Relaxed structures from a DFT study of an O vacancy near the interface of amorphous Al2O3 on amorphous InGa3Zn2O8

They can include metastable forms and reference structures, such as a clean host or a free molecule. Learned potentials proposed many of the starting structures, and made any amorphous part.

A periodic cell (Al52Ga30In10O157Zn20), relaxed in r2SCAN:
269
Lattice="11 0 0 0 11 0 0 0 25.3497" pbc="T T T"
Ga 8.354 3.904 0.244
O 7.857 9.38 0.214
O 0.281 9.902 0.293
In 2.507 3.888 0.447
Zn 7.523 0.314 0.723
Zn 3.603 0.662 0.682
O 5.598 7.202 0.75
Ga 9.574 9.097 0.927
Ga 5.534 5.237 0.973
Ga 3.427 7.334 1.013
O 8.943 5.483 1.131
O 5.8 3.202 1.234
O 3.675 5.46 1.172
In 10.977 6.184 1.248
O 1.507 7.717 1.208
O 2.983 2.271 1.678
O 8.941 2.865 1.673
Zn 10.893 2.851 1.735
O 3.277 10.089 1.731
O 0.325 0.969 1.798
Zn 1.42 9.696 1.921
O 8.964 10.543 2.143
O 6.292 0.395 2.235
O 9.864 7.798 2.315
O 0.768 4.454 2.354
Ga 6.107 2.143 2.668
Zn 8.268 6.458 2.684
O 6 5.536 2.81
O 3.904 7.801 2.804
O 7.25 8.047 3.09
Ga 10.246 0.345 3.205
Zn 8.678 3.733 3.342
Ga 5.619 7.326 3.336
Ga 2.873 1.985 3.456
Ga 3.839 9.84 3.45
In 7.291 10.062 3.537
O 0.363 9.803 3.623
O 4.666 2.571 3.869
Zn 4.768 4.605 3.921
O 0.917 6.714 3.906
O 7.308 2.507 4.05
Ga 10.654 8.053 3.977
O 2.865 0.322 4.141
Ga 1.273 4.824 4.092
O 10.009 1.91 4.271
O 8.672 5.36 4.283
Zn 2.752 7.15 4.339
O 5.409 9.716 4.373
O 1.802 2.924 4.583
O 3.101 5.232 4.708
O 8.747 10.731 4.921
O 2.97 8.897 5.071
Zn 1.606 10.317 5.14
O 5.253 7.217 5.196
Ga 8.352 1.573 5.38
Ga 5.529 2.474 5.565
O 5.875 4.312 5.642
O 9.929 7.934 5.629
Zn 0.038 2.694 5.676
O 0.538 4.628 5.831
O 6.567 1.013 5.97
Ga 4.658 8.856 5.991
In 7.648 5.397 6.109
Zn 4.716 5.909 6.439
In 2.475 3.873 6.579
Zn 10.733 6.27 6.593
O 4.082 2.466 6.746
In 9.133 9.578 6.714
O 0.505 10.249 6.664
O 4.528 10.445 6.996
O 7.063 9.152 7.16
O 1 2.385 7.42
O 9.195 5.502 7.402
O 1.368 7.005 7.399
Ga 6.313 10.815 7.405
O 6.29 6.095 7.649
Ga 0.855 8.685 7.735
Zn 1.497 0.494 7.808
O 3.649 5.102 7.797
O 4.199 8.054 7.824
In 8.146 2.337 8.079
O 8.828 0.173 8.161
O 10.118 8.667 8.391
Ga 4.49 1.923 8.454
O 6.208 1.237 8.636
Zn 2.878 6.716 8.728
Ga 3.853 9.817 8.678
In 6.171 7.874 8.817
O 1.995 9.59 8.82
O 3.188 0.746 8.92
O 7.129 3.984 9.032
Ga 5.47 4.833 8.951
Ga 0.367 2.712 9.183
Zn 8.755 5.101 9.233
O 9.631 3.163 9.465
O 5.515 9.781 9.591
O 0.251 0.868 9.715
O 4.513 3.3 9.67
O 1.609 3.937 9.791
Ga 9.522 7.892 9.92
Ga 9.549 10.986 9.867
O 4.883 6.302 9.977
O 7.787 7.329 9.977
O 10.048 6.186 10.333
Zn 1.914 0.067 10.38
Zn 6.344 0.328 10.527
O 2.061 6.941 10.583
O 8.209 0.946 10.721
Ga 3.082 3.341 10.809
O 9.866 9.457 10.962
In 0.737 5.382 11.166
O 3.01 9.787 11.265
O 2.447 1.751 11.508
In 9.128 2.606 11.637
Zn 7.862 6.314 11.728
Ga 4.471 6.349 11.779
Ga 2.201 8.286 11.873
O 5.314 1.041 12.04
O 10.974 3.54 12.026
O 3.526 4.675 12.031
O 8.193 4.463 12.129
O 6.104 6.904 12.42
Zn 3.695 0.148 12.492
O 10.299 1.061 12.809
Ga 1.073 1.531 12.783
Ga 9.877 9.123 12.828
O 8.525 7.851 12.947
O 3.505 7.473 12.952
O 0.652 8.338 12.986
O 0.666 5.65 13.275
Ga 6.191 1.863 13.393
O 1.99 0.038 13.472
Ga 6.768 8.25 13.54
O 8.034 2.124 13.629
O 5.986 3.677 13.662
Al 0.138 4.062 13.793
Zn 4.103 4.123 13.76
Al 7.831 4.091 13.823
O 6.58 10.042 13.776
O 1.366 2.802 14.024
Al 0.728 7.067 14.263
O 9.726 10.028 14.425
Ga 9.453 0.951 14.566
O 9.547 4.04 14.583
O 7.512 5.611 14.785
Al 3.768 7.508 14.796
O 4.222 5.71 14.998
O 5.534 1.366 15.111
O 5.788 7.622 15.086
O 3.408 9.305 15.082
Al 2.043 10.477 15.121
O 2.119 6.823 15.261
O 10.361 7.29 15.319
Al 6.5 10.851 15.311
O 3.321 3.438 15.506
Al 5.894 5.797 15.617
Al 8.802 6.497 15.714
Al 1.509 2.519 15.806
O 8.095 0.376 15.91
O 10.575 1.916 15.87
O 0.855 4.303 15.893
Al 2.557 5.144 15.854
Al 9.984 9.005 15.931
O 2.336 0.959 16.026
O 0.717 9.665 16.027
O 8.301 8.221 16.077
Al 4.832 2.707 16.157
Al 9.879 3.586 16.37
O 5.864 4.134 16.474
O 5.78 9.814 16.517
Al 6.631 8.222 16.734
Al 4.114 9.364 16.727
O 8.172 2.885 16.95
O 9.056 5.198 16.927
O 4.121 7.654 17.021
O 6.744 6.382 17.174
Al 7.386 4.433 17.358
Al 8.059 1.224 17.471
O 2.667 5.313 17.603
O 2.969 10.21 17.642
O 4.403 1.959 17.657
O 1.642 2.577 17.763
Al 1.214 9.638 17.761
Al 2.777 1.039 17.905
O 10.28 9.134 18.105
O 10.421 3.487 18.194
Al 2.952 6.985 18.152
O 1.494 7.974 18.23
O 6.632 0.634 18.333
Al 1.286 4.349 18.332
O 9.459 0.832 18.484
Al 0.023 1.819 18.53
O 6.941 8.554 18.461
O 0.996 0.227 18.578
O 0.221 5.75 18.591
Al 7.343 6.849 18.929
Al 9.562 5.075 18.951
Al 10.847 7.456 18.952
O 7.606 4.793 19.082
O 9.09 6.883 19.084
Al 5.232 1.577 19.212
Al 9.55 10.261 19.346
Al 6.474 10.079 19.377
O 3.494 0.957 19.666
O 4.825 9.367 19.665
O 3.549 6.808 19.785
O 6.057 2.928 20.14
O 1.973 4.255 20.071
O 6.055 6.455 20.092
O 0.569 1.912 20.246
O 8.053 10.089 20.232
Al 1.084 0.165 20.476
Al 6.242 4.715 20.53
O 5.805 0.479 20.629
Al 5 7.843 20.648
O 2.207 9.761 20.6
O 9.879 4.716 20.678
O 0.281 7.519 20.677
Al 3.885 10.499 20.681
Al 3.028 5.502 20.828
O 10.537 10.337 20.774
Al 1.39 3.045 21.253
O 4.459 4.615 21.405
Al 6.659 1.832 21.495
Al 0.126 5.851 21.536
Al 1.822 8.165 21.538
O 6.342 8.584 21.638
O 1.882 6.253 21.935
O 3.68 8.197 21.897
Al 7.699 9.579 21.898
O 8.34 2.354 21.989
O 7.277 4.89 22.04
Al 8.969 4.225 22.156
O 1.097 0.42 22.276
O 2.771 2.464 22.267
O 0.482 3.971 22.414
O 4.006 10.947 22.497
Al 10.718 10.191 22.596
Al 4.215 3.405 22.682
O 9.189 9.066 22.724
O 9.861 6.046 22.771
O 7.193 0.108 22.864
O 5.708 2.467 22.863
O 0.911 8.844 23.045
Al 2.566 0.836 23.055
Al 8.529 1.366 23.48
Al 6.653 5.771 23.456
O 5.077 6.391 23.464
Al 4.284 7.912 23.499
Al 5.465 10.81 23.539
Al 9.319 7.483 23.558
O 10.032 0.483 23.891
O 9.317 3.779 23.962
Al 0.083 3.963 24.093
O 7.651 7.116 24.06
O 5.445 9.151 24.163
O 4.102 3.485 24.448
O 2.15 0.571 24.713
O 2.953 8.016 24.652
Al 5.764 2.607 24.792
O 6.685 4.583 24.839
Al 1.127 8.397 24.791
O 5.193 0.865 24.93
O 7.592 1.926 24.892
O 0.972 5.163 25.014
O 10.342 7.712 24.993
O 0.538 2.6 25.129
Al 6.641 8.201 25.078
Al 0.439 0.755 25.262

A periodic cell (Al52Ga30In10O157Zn20, charge +1, net moment 1 μB), relaxed in r2SCAN:
269
Lattice="11 0 0 0 11 0 0 0 25.3497" pbc="T T T"
Ga 8.359 3.859 0.208
O 7.855 9.393 0.246
O 0.36 9.926 0.332
In 2.522 3.843 0.446
Zn 7.234 0.267 0.473
Zn 3.664 0.61 0.675
O 5.561 7.191 0.701
Ga 5.531 5.207 0.905
Ga 9.619 9.13 0.909
O 8.997 5.469 1.005
Ga 3.485 7.319 1.016
O 5.827 3.172 1.183
O 3.682 5.428 1.177
In 0.019 6.182 1.183
O 1.559 7.694 1.2
O 3.095 2.239 1.684
O 8.912 2.898 1.73
Zn 10.852 2.916 1.723
O 0.405 1.059 1.792
O 3.373 10.054 1.769
Zn 1.531 9.585 1.938
O 6.272 0.359 2.142
O 9.094 10.49 2.209
O 0.796 4.487 2.341
O 9.915 7.782 2.275
Zn 8.332 6.463 2.536
Ga 6.011 2.083 2.609
O 6.03 5.467 2.724
O 3.957 7.763 2.857
O 7.243 8.001 2.893
Ga 10.439 0.299 3.139
Zn 8.447 3.833 3.301
Ga 5.671 7.232 3.299
In 7.346 9.989 3.323
Ga 2.945 1.956 3.469
Ga 3.939 9.84 3.507
O 0.466 9.748 3.643
Zn 4.696 4.598 3.797
O 4.717 2.576 3.904
O 7.242 2.374 4.026
O 0.977 6.772 3.954
Ga 10.649 8.033 3.961
Ga 1.302 4.887 4.073
O 2.887 0.295 4.157
O 8.632 5.436 4.199
O 10.046 1.647 4.43
Zn 2.776 7.235 4.439
O 5.55 9.838 4.369
O 1.866 2.954 4.54
O 3.13 5.297 4.716
O 8.376 10.58 5.069
Ga 8.352 1.391 5.183
O 5.625 7.237 5.22
O 3.228 8.92 5.18
Zn 1.718 10.214 5.199
O 5.886 4.556 5.447
Zn 0.148 2.678 5.582
Ga 5.821 2.743 5.587
O 9.809 7.842 5.559
O 0.53 4.609 5.779
In 7.526 5.829 5.96
Ga 5.083 8.949 6.018
Zn 4.665 5.988 6.386
In 2.534 3.848 6.532
O 7.367 2.124 6.56
Zn 10.68 6.185 6.586
O 0.451 10.169 6.61
O 4.298 2.548 6.674
In 9.005 9.399 6.697
O 4.883 10.532 7.064
O 6.962 8.887 7.182
O 9.034 5.593 7.314
O 1.02 2.382 7.375
O 1.279 6.984 7.387
O 6.183 5.998 7.696
Ga 0.785 8.66 7.749
Zn 1.358 0.461 7.751
O 3.587 5.154 7.75
O 4.207 8.086 7.825
Ga 6.525 10.534 8.034
O 8.464 10.993 8.21
Ga 4.431 1.847 8.35
O 10.055 8.745 8.443
Ga 3.835 9.816 8.553
In 7.837 2.301 8.65
Zn 2.791 6.729 8.726
O 3.118 0.67 8.769
O 1.977 9.52 8.809
O 6.064 1.19 8.879
In 6.053 7.697 8.94
Ga 5.319 4.787 8.953
Ga 0.307 2.721 9.106
Zn 8.626 5.207 9.152
O 7.009 4.076 9.325
O 9.587 3.21 9.431
O 0.148 0.813 9.566
O 4.356 3.246 9.567
O 5.613 9.748 9.606
O 1.527 3.929 9.783
Ga 9.48 10.925 9.847
O 4.748 6.263 10.003
O 7.766 7.246 9.983
Ga 9.486 7.876 9.954
Zn 1.872 0.026 10.3
O 10.046 6.173 10.256
O 8.168 1.054 10.627
O 2.002 6.939 10.586
Zn 6.248 0.315 10.751
Ga 2.996 3.308 10.785
O 9.754 9.456 10.993
In 0.683 5.37 11.173
O 2.988 9.788 11.252
O 2.352 1.69 11.428
In 9.141 2.635 11.701
Ga 4.401 6.317 11.818
Zn 7.809 6.283 11.76
Ga 2.166 8.288 11.862
O 3.491 4.616 12.027
O 5.214 1.078 12.146
O 10.989 3.518 12.071
O 8.204 4.47 12.177
O 6.049 6.925 12.389
Zn 3.599 0.14 12.522
O 10.244 1.04 12.796
Ga 1.017 1.534 12.76
Ga 9.839 9.108 12.865
O 3.451 7.465 12.963
O 8.486 7.835 12.958
O 0.613 8.339 12.977
O 0.644 5.654 13.276
O 1.908 0.028 13.472
Ga 6.156 1.901 13.46
Ga 6.732 8.247 13.538
O 8.006 2.123 13.641
O 5.969 3.711 13.693
Zn 4.064 4.098 13.767
O 6.573 10.052 13.758
Al 0.168 4.069 13.863
Al 7.825 4.097 13.858
O 1.389 2.772 14.012
Al 0.71 7.073 14.261
O 9.712 10.025 14.45
Ga 9.438 0.942 14.584
O 9.537 4.026 14.596
O 7.5 5.619 14.8
Al 3.741 7.515 14.81
O 4.2 5.712 14.989
O 5.772 7.622 15.082
O 3.394 9.323 15.07
Al 2.016 10.479 15.121
O 5.525 1.371 15.156
O 2.096 6.834 15.268
O 10.348 7.295 15.323
Al 6.492 10.849 15.309
O 3.312 3.437 15.521
Al 5.873 5.798 15.618
Al 8.791 6.506 15.724
Al 1.519 2.515 15.798
O 0.85 4.308 15.817
Al 2.545 5.154 15.845
O 8.081 0.38 15.915
O 10.569 1.915 15.868
O 2.336 0.954 16.029
Al 9.978 9.004 15.96
O 0.711 9.662 16.037
O 8.29 8.225 16.09
Al 4.818 2.717 16.188
Al 9.85 3.575 16.375
O 5.846 4.145 16.491
O 5.772 9.811 16.509
Al 6.621 8.224 16.738
Al 4.103 9.376 16.716
O 9.046 5.202 16.932
O 8.152 2.89 16.953
O 4.097 7.66 16.994
O 6.726 6.388 17.181
Al 7.372 4.445 17.364
Al 8.042 1.227 17.476
O 2.65 5.317 17.592
O 4.385 1.968 17.681
O 1.634 2.589 17.749
O 2.968 10.211 17.653
Al 1.215 9.64 17.766
Al 2.769 1.04 17.908
Al 2.945 6.988 18.143
O 10.277 9.139 18.102
O 10.417 3.495 18.183
O 1.489 7.977 18.242
O 6.617 0.635 18.334
Al 1.29 4.353 18.35
O 9.453 0.842 18.477
Al 0.017 1.826 18.518
O 6.933 8.56 18.464
O 0.992 0.236 18.571
O 0.223 5.753 18.594
Al 9.561 5.085 18.943
Al 7.344 6.861 18.93
Al 10.846 7.46 18.959
O 7.604 4.803 19.086
O 9.091 6.891 19.079
Al 5.224 1.577 19.224
Al 9.557 10.274 19.34
Al 6.474 10.085 19.383
O 3.481 0.954 19.679
O 4.823 9.373 19.657
O 3.567 6.812 19.768
O 6.064 2.933 20.131
O 1.996 4.258 20.064
O 6.074 6.473 20.113
O 0.572 1.924 20.234
O 8.063 10.093 20.221
Al 1.088 0.178 20.467
Al 6.254 4.722 20.521
O 5.819 0.484 20.637
Al 5.01 7.856 20.643
O 2.192 9.755 20.587
O 9.888 4.732 20.671
O 0.271 7.522 20.688
Al 3.864 10.483 20.667
Al 3.046 5.513 20.817
O 10.539 10.357 20.774
Al 1.411 3.046 21.237
O 4.475 4.623 21.392
Al 6.686 1.839 21.473
Al 0.139 5.849 21.536
Al 1.825 8.167 21.53
O 6.341 8.633 21.64
O 8.368 2.358 21.946
O 1.897 6.264 21.921
O 3.688 8.211 21.887
Al 7.73 9.591 21.888
O 7.299 4.889 22.028
Al 8.983 4.211 22.131
O 1.114 0.435 22.27
O 2.789 2.47 22.251
O 0.507 3.979 22.391
O 4.007 10.942 22.477
Al 10.739 10.201 22.591
Al 4.231 3.411 22.659
O 9.212 9.068 22.722
O 5.722 2.466 22.838
O 9.89 6.027 22.801
O 7.24 0.12 22.861
Al 2.585 0.849 23.039
O 0.939 8.863 23.043
Al 6.677 5.785 23.43
O 5.1 6.4 23.43
Al 8.601 1.423 23.463
Al 4.302 7.918 23.486
Al 5.494 10.79 23.452
Al 9.345 7.485 23.554
O 10.074 0.493 23.901
O 9.348 3.705 23.927
Al 0.11 3.975 24.067
O 7.672 7.128 24.058
O 5.47 9.158 24.151
O 4.121 3.472 24.43
O 2.208 0.601 24.71
Al 5.786 2.619 24.738
O 2.987 8.03 24.654
O 6.697 4.581 24.801
Al 1.175 8.418 24.78
O 5.283 0.824 24.895
O 7.619 1.971 24.855
O 1.021 5.164 24.978
O 10.376 7.758 24.98
O 0.57 2.624 25.132
Al 6.649 8.197 25.072
Al 0.498 0.774 25.266

A periodic cell (Al52Ga30In10O157Zn20, charge +1, net moment 1 μB), relaxed in r2SCAN:
269
Lattice="11 0 0 0 11 0 0 0 25.3497" pbc="T T T"
O 7.857 9.392 0.248
Ga 8.329 3.867 0.261
O 0.364 9.929 0.335
Zn 7.237 0.264 0.426
In 2.53 3.846 0.454
Zn 3.668 0.61 0.682
O 5.564 7.201 0.71
Ga 5.53 5.219 0.899
Ga 9.623 9.13 0.908
O 9.01 5.472 0.991
Ga 3.488 7.33 1.016
O 5.846 3.18 1.182
O 3.684 5.437 1.177
In 0.032 6.189 1.187
O 1.563 7.7 1.201
O 3.109 2.241 1.69
Zn 10.864 2.922 1.742
O 0.417 1.065 1.805
O 8.925 2.904 1.756
O 3.377 10.051 1.771
Zn 1.534 9.584 1.943
O 6.295 0.363 2.121
O 9.112 10.484 2.211
O 0.813 4.494 2.341
O 9.922 7.777 2.275
Zn 8.34 6.456 2.536
Ga 6.021 2.079 2.604
O 6.038 5.468 2.718
O 3.962 7.764 2.86
O 7.256 7.998 2.895
Ga 10.448 0.296 3.147
Zn 8.457 3.819 3.341
Ga 5.679 7.234 3.292
In 7.355 9.991 3.306
Ga 2.955 1.956 3.474
Ga 3.945 9.838 3.51
O 0.475 9.745 3.649
Zn 4.71 4.597 3.798
O 4.728 2.575 3.903
O 7.246 2.362 4.031
O 0.986 6.773 3.955
Ga 10.655 8.031 3.962
Ga 1.315 4.889 4.077
O 2.895 0.294 4.16
O 8.641 5.439 4.202
O 10.049 1.646 4.436
Zn 2.785 7.235 4.442
O 5.562 9.838 4.362
O 1.873 2.955 4.541
O 3.142 5.296 4.718
O 8.385 10.568 5.062
Ga 8.356 1.377 5.19
O 5.636 7.234 5.217
O 3.24 8.919 5.183
Zn 1.729 10.211 5.205
O 5.898 4.553 5.447
Zn 0.152 2.679 5.586
Ga 5.828 2.739 5.588
O 9.814 7.836 5.56
O 0.538 4.609 5.78
In 7.53 5.838 5.962
Ga 5.101 8.948 6.014
Zn 4.67 5.988 6.387
In 2.54 3.844 6.536
O 7.37 2.114 6.564
Zn 10.685 6.182 6.59
O 0.458 10.164 6.612
O 4.304 2.545 6.675
In 9.009 9.393 6.696
O 4.891 10.529 7.062
O 6.965 8.883 7.179
O 9.038 5.59 7.315
O 1.024 2.38 7.376
O 1.285 6.98 7.389
O 6.185 5.997 7.697
Zn 1.359 0.459 7.753
O 3.593 5.151 7.751
O 4.212 8.08 7.826
Ga 0.789 8.655 7.752
Ga 6.53 10.53 8.037
O 8.467 10.986 8.21
Ga 4.435 1.842 8.351
O 10.058 8.738 8.442
Ga 3.839 9.811 8.547
In 7.84 2.297 8.654
Zn 2.796 6.725 8.73
O 3.122 0.664 8.765
O 1.982 9.513 8.812
O 6.066 1.185 8.882
In 6.053 7.692 8.945
Ga 5.32 4.783 8.953
Ga 0.31 2.716 9.109
Zn 8.627 5.204 9.152
O 7.01 4.072 9.323
O 9.59 3.205 9.431
O 0.152 0.807 9.565
O 4.357 3.241 9.569
O 5.617 9.744 9.605
O 1.532 3.923 9.784
Ga 9.484 10.92 9.848
O 4.749 6.258 10.006
O 7.769 7.239 9.983
Ga 9.489 7.87 9.954
Zn 1.88 0.019 10.301
O 10.051 6.168 10.253
O 8.172 1.049 10.627
O 2.006 6.933 10.589
Zn 6.25 0.311 10.754
Ga 2.998 3.3 10.788
O 9.756 9.45 10.993
In 0.686 5.365 11.174
O 2.991 9.78 11.257
O 2.354 1.681 11.428
In 9.144 2.628 11.704
Ga 4.399 6.311 11.822
Zn 7.809 6.276 11.762
Ga 2.168 8.281 11.867
O 3.492 4.608 12.03
O 5.215 1.069 12.149
O 10.99 3.512 12.07
O 8.203 4.463 12.175
O 6.048 6.92 12.389
Zn 3.603 0.128 12.53
O 10.246 1.032 12.796
Ga 1.02 1.523 12.763
Ga 9.839 9.1 12.866
O 3.451 7.458 12.968
O 8.485 7.83 12.957
O 0.613 8.332 12.978
O 0.645 5.648 13.276
O 1.91 0.018 13.477
Ga 6.156 1.891 13.466
Ga 6.73 8.24 13.542
O 8.006 2.113 13.641
O 5.969 3.701 13.691
Zn 4.064 4.088 13.77
O 6.568 10.044 13.764
Al 0.171 4.062 13.863
Al 7.824 4.089 13.857
O 1.393 2.764 14.01
Al 0.709 7.066 14.263
O 9.71 10.018 14.45
Ga 9.437 0.934 14.585
O 9.537 4.018 14.592
O 7.5 5.611 14.798
Al 3.74 7.508 14.819
O 4.198 5.703 14.99
O 5.771 7.611 15.085
O 3.395 9.316 15.077
Al 2.017 10.473 15.129
O 5.523 1.362 15.161
O 2.093 6.826 15.271
O 10.345 7.289 15.323
Al 6.49 10.839 15.316
O 3.311 3.428 15.524
Al 5.872 5.786 15.618
Al 8.789 6.498 15.724
Al 1.519 2.508 15.798
O 0.848 4.3 15.81
Al 2.543 5.146 15.846
O 8.08 0.369 15.916
O 10.57 1.907 15.865
O 2.338 0.949 16.031
Al 9.974 8.998 15.961
O 0.707 9.656 16.04
O 8.287 8.217 16.09
Al 4.815 2.706 16.195
Al 9.849 3.566 16.371
O 5.845 4.133 16.489
O 5.771 9.798 16.515
Al 6.62 8.21 16.741
Al 4.101 9.367 16.726
O 8.153 2.88 16.944
O 9.045 5.193 16.929
O 4.088 7.649 16.993
O 6.727 6.373 17.179
Al 7.371 4.432 17.361
Al 8.038 1.22 17.477
O 2.645 5.308 17.592
O 4.385 1.966 17.693
O 1.63 2.585 17.748
O 2.963 10.207 17.654
Al 1.209 9.636 17.77
Al 2.765 1.038 17.915
Al 2.935 6.98 18.144
O 10.269 9.135 18.108
O 10.415 3.491 18.181
O 1.483 7.975 18.25
O 6.614 0.627 18.331
Al 1.286 4.348 18.351
O 9.449 0.838 18.478
Al 0.013 1.82 18.518
O 6.927 8.541 18.466
O 0.986 0.231 18.571
O 0.221 5.753 18.584
Al 9.56 5.081 18.926
Al 7.334 6.842 18.935
Al 10.837 7.457 18.962
O 7.609 4.776 19.085
O 9.082 6.881 19.074
Al 5.225 1.576 19.239
Al 9.545 10.272 19.346
Al 6.457 10.069 19.372
O 4.806 9.343 19.643
O 3.452 0.959 19.684
O 3.552 6.799 19.769
O 1.986 4.254 20.068
O 6.055 6.43 20.097
O 0.564 1.921 20.233
O 6.087 2.882 20.181
O 8.045 10.098 20.219
Al 1.09 0.174 20.465
Al 6.254 4.679 20.526
O 5.761 0.441 20.612
Al 5.005 7.83 20.632
O 2.194 9.754 20.594
O 9.896 4.749 20.659
O 0.258 7.517 20.697
Al 3.877 10.486 20.658
Al 3.041 5.503 20.823
O 10.534 10.354 20.775
Al 1.409 3.035 21.236
O 4.47 4.609 21.393
Al 6.707 1.722 21.547
Al 0.136 5.849 21.538
Al 1.822 8.17 21.531
O 6.353 8.575 21.619
O 8.388 2.38 21.948
O 1.887 6.255 21.927
O 3.685 8.188 21.886
Al 7.694 9.604 21.892
O 7.304 4.899 22.03
Al 8.981 4.23 22.096
O 1.099 0.442 22.27
O 2.783 2.47 22.261
O 0.489 3.96 22.39
O 3.985 10.932 22.482
Al 10.72 10.219 22.594
Al 4.235 3.401 22.661
O 9.192 9.09 22.738
O 7.127 0.13 22.775
O 9.877 5.99 22.827
O 5.723 2.465 22.854
Al 2.574 0.845 23.038
O 0.925 8.871 23.041
Al 6.675 5.794 23.425
O 5.089 6.385 23.453
Al 9.341 7.489 23.549
Al 4.299 7.908 23.483
Al 5.466 10.784 23.456
Al 8.808 1.737 23.559
O 10.105 0.559 23.939
O 9.364 3.595 23.935
Al 0.132 3.983 24.072
O 7.67 7.133 24.056
O 5.466 9.148 24.145
O 4.123 3.473 24.437
O 2.215 0.604 24.715
Al 5.783 2.611 24.737
O 2.985 8.036 24.652
O 6.712 4.597 24.804
Al 1.174 8.427 24.777
O 5.283 0.819 24.905
O 7.619 1.992 24.868
O 1.028 5.18 24.974
O 10.377 7.76 24.975
Al 6.649 8.201 25.071
O 0.597 2.642 25.151
Al 0.515 0.781 25.284
